Relaxed point defects in Sr3Ta4O12F2 (R-3m)

Each is one defect in a periodic cell, named by the atoms that it adds and removes. Nearby atoms may have rearranged, and its site needn't be the most stable one. Unless it was free, the lattice is the bulk crystal's, which may come from another functional.

O in place of one Sr atom (F8O49Sr11Ta16, charge -4), loosely relaxed in r2SCAN:
84
Lattice="0 8.6933 6.0033 7.5286 -4.3466 6.0033 7.5286 4.3466 -6.0033" pbc="T T T"
F 7.452 4.444 -3.573
Ta 3.765 2.212 -2.966
Ta 7.524 8.679 -2.991
Sr 7.519 2.2 -2.929
Sr 9.463 5.388 -2.851
O 9.74 2.83 -1.945
O 5.208 2.989 -1.884
O 7.508 7.029 -1.886
O 11.284 4.298 -0.736
O 7.537 2.814 -0.363
O 8.866 5.147 -0.352
O 6.135 5.154 -0.333
Ta 5.709 3.23 0.037
Ta 7.494 6.492 0.036
Ta 9.412 9.748 0.013
Ta 5.64 9.756 0.033
Ta 3.765 0.004 0.057
Ta 9.71 3.361 0.063
Ta 12.841 3.36 0.069
O 9.903 1.344 0.313
O 12.68 1.347 0.311
O 3.775 3.71 0.43
O 8.898 7.889 0.413
O 2.385 1.345 0.467
O 5.157 1.342 0.464
O 6.161 7.899 0.49
O 7.546 10.275 0.477
O 11.283 3.206 1.327
O 8.809 3.539 1.858
O 13.775 3.537 1.852
O 9.901 9.988 1.91
O 3.766 -0.523 1.999
O 11.295 -0.477 1.951
O 1.499 3.501 1.994
O 6.029 3.5 1.997
O 7.521 6.036 1.978
O 5.23 10.045 1.996
F 11.292 6.32 2.163
F 3.767 6.659 2.226
F 7.613 0.091 2.435
Sr 3.766 4.431 2.876
Sr 9.538 1.367 2.976
Sr 13.051 1.363 2.982
Ta 7.529 4.332 3.015
Sr 9.488 7.419 2.986
Sr 13.095 7.422 2.984
Sr 7.538 -2.152 3.083
Sr 1.854 7.635 3.079
Sr 5.676 7.639 3.083
Ta 11.29 10.817 3.057
Sr 5.599 1.037 3.152
F 3.768 2.327 3.729
F 7.639 8.663 3.733
O 11.29 9.093 4.047
O 5.31 -1.515 4.065
O 9.862 -1.351 4.121
O 7.548 2.68 4.118
O 1.488 5.213 4.074
O 6.039 5.214 4.076
O 3.767 9.212 4.129
O 8.862 5.171 4.178
O 13.72 5.171 4.173
F 11.291 1.999 4.254
O 7.541 -1.546 5.632
O 6.192 0.789 5.649
O 3.764 4.933 5.595
O 2.395 7.313 5.63
O 5.136 7.312 5.633
O 9.931 7.268 5.622
O 12.655 7.272 5.616
O 8.922 0.805 5.679
O 11.295 4.928 5.788
Ta 9.343 -1.116 6.038
Ta 7.553 2.14 6.039
Ta 5.657 5.407 6.023
Ta 9.432 5.397 6.037
Ta 11.288 8.696 5.996
O 6.156 3.54 6.414
O 8.894 3.548 6.495
O 7.511 5.923 6.484
O 5.16 5.639 7.919
O 7.532 1.689 7.982
O 9.828 5.695 8.003
F 7.42 4.308 9.738

O in place of one Sr atom (F8O49Sr11Ta16, charge -3, atomic moments summing to 0.9 μB), loosely relaxed in r2SCAN:
84
Lattice="0 8.6933 6.0033 7.5286 -4.3466 6.0033 7.5286 4.3466 -6.0033" pbc="T T T"
F 7.453 4.406 -3.643
Ta 3.765 2.185 -2.955
Sr 7.493 2.178 -2.957
Ta 7.516 8.672 -2.98
Ta 11.292 2.133 -2.93
Sr 9.428 5.39 -2.909
O 9.677 2.83 -1.982
O 5.205 2.982 -1.873
O 7.52 7.022 -1.878
O 11.289 4.109 -0.758
O 7.54 2.803 -0.355
O 8.873 5.141 -0.372
O 6.138 5.147 -0.348
Ta 11.292 -0.023 0.035
Ta 1.833 3.239 0.045
Ta 5.69 3.239 0.046
Ta 9.574 3.317 0.027
Ta 13.001 3.318 0.026
Ta 7.507 6.5 0.045
Ta 5.642 9.747 0.035
Ta 9.419 9.746 0.026
Ta 3.764 -0.008 0.068
O 9.947 1.402 0.403
O 12.642 1.401 0.403
O 3.766 3.719 0.432
O 8.89 7.884 0.425
O 2.383 1.353 0.465
O 5.147 1.353 0.467
O 6.155 7.891 0.485
O 7.544 10.26 0.484
O 11.293 3.618 1.185
O 8.802 3.486 1.874
O 13.788 3.487 1.869
O 9.927 9.978 1.917
O 3.765 -0.513 2.015
O 11.295 -0.488 1.978
O 1.501 3.502 1.995
O 6.026 3.502 1.997
O 7.527 6.018 1.975
O 5.222 10.031 1.999
F 11.287 6.459 2.108
F 3.764 6.609 2.24
F 7.608 0.06 2.356
Sr 3.765 4.396 2.944
Sr 7.563 -2.168 3.045
Sr 13.099 1.299 3.045
Ta 7.54 4.325 3.024
Sr 9.483 7.434 3.006
Sr 13.097 7.434 3
Sr 5.633 1.043 3.093
Sr 9.49 1.296 3.054
Sr 1.862 7.612 3.086
Sr 5.665 7.613 3.084
F 3.765 2.249 3.738
F 7.615 8.657 3.747
O 5.382 -1.516 4.022
F 11.296 2.236 4.013
O 9.855 -1.358 4.128
O 7.539 2.675 4.125
O 1.479 5.2 4.089
O 6.048 5.2 4.09
O 11.292 9.144 4.113
O 3.765 9.201 4.142
O 8.864 5.18 4.18
O 13.717 5.179 4.175
O 7.521 -1.546 5.645
O 6.187 0.791 5.63
O 3.765 4.926 5.589
O 2.394 7.308 5.647
O 5.135 7.309 5.647
O 8.918 0.8 5.659
O 9.922 7.296 5.657
O 12.665 7.297 5.653
O 11.295 4.957 5.78
Ta 7.547 2.153 6.049
Ta 5.649 5.406 6.033
Ta 9.429 5.394 6.039
O 6.165 3.537 6.426
O 8.901 3.544 6.493
O 7.513 5.913 6.488
O 5.136 5.632 7.924
O 7.529 1.673 7.98
O 9.834 5.682 8.005
F 7.438 4.308 9.751

O in place of one Sr atom (F8O49Sr11Ta16, charge -5, atomic moments summing to 0.8 μB), loosely relaxed in r2SCAN:
84
Lattice="0 8.6933 6.0033 7.5286 -4.3466 6.0033 7.5286 4.3466 -6.0033" pbc="T T T"
F 7.439 4.452 -3.595
Ta 3.765 2.187 -2.948
Sr 7.488 2.206 -2.942
Ta 11.291 2.15 -2.827
Sr 9.464 5.377 -2.837
O 9.643 2.904 -2.009
O 5.204 2.974 -1.877
O 7.491 7.032 -1.89
O 11.288 4.382 -0.781
O 7.525 2.799 -0.369
O 8.858 5.15 -0.365
O 6.129 5.152 -0.318
Ta 5.717 3.23 0.039
Ta 9.753 3.338 0.009
Ta 12.81 3.335 0.01
Ta 7.509 6.476 0.028
Ta 5.639 9.735 0.032
Ta 3.766 -0.006 0.101
Ta 9.421 9.752 0.056
O 9.884 1.305 0.318
O 12.701 1.308 0.318
O 3.77 3.703 0.442
O 8.897 7.885 0.423
O 2.382 1.343 0.476
O 5.155 1.34 0.473
O 6.158 7.891 0.493
O 7.537 10.271 0.485
O 11.284 3.201 1.292
O 8.802 3.554 1.826
O 13.78 3.554 1.821
O 9.909 9.989 1.93
O 3.766 -0.513 2.021
O 11.295 -0.498 1.951
O 1.501 3.505 1.999
O 6.025 3.504 2.002
O 7.517 6.054 1.988
O 5.224 10.029 1.999
F 11.292 6.345 2.19
F 3.765 6.666 2.231
F 7.625 0.105 2.409
Sr 9.531 1.402 2.923
Sr 13.058 1.398 2.919
Sr 3.766 4.44 2.881
Ta 7.539 4.336 3.002
Ta 15.043 4.334 2.999
Sr 9.485 7.438 2.991
Sr 13.098 7.442 2.992
Sr 7.569 -2.14 3.068
Sr 1.849 7.618 3.102
Sr 5.68 7.62 3.102
Sr 5.599 1.028 3.165
F 3.769 2.334 3.699
F 7.628 8.675 3.751
O 5.411 -1.443 3.998
O 9.863 -1.363 4.125
O 7.567 2.685 4.115
O 1.475 5.21 4.092
O 6.051 5.211 4.094
O 11.289 9.069 4.054
O 3.766 9.204 4.147
F 11.296 1.955 4.21
O 8.871 5.17 4.174
O 13.71 5.166 4.17
O 7.548 -1.558 5.628
O 6.201 0.795 5.634
O 3.764 4.927 5.596
O 2.393 7.312 5.64
O 5.138 7.312 5.645
O 9.927 7.256 5.624
O 12.659 7.258 5.619
O 8.929 0.805 5.689
O 11.294 4.917 5.789
Ta 9.341 -1.116 6.04
Ta 7.542 2.125 6.031
Ta 9.425 5.38 6.037
Ta 11.287 8.672 6.01
Ta 5.641 5.407 6.064
O 6.156 3.535 6.426
O 8.896 3.543 6.498
O 7.518 5.92 6.492
O 5.155 5.64 7.94
O 7.538 1.708 7.992
O 9.833 5.68 8.006
F 7.431 4.325 9.755
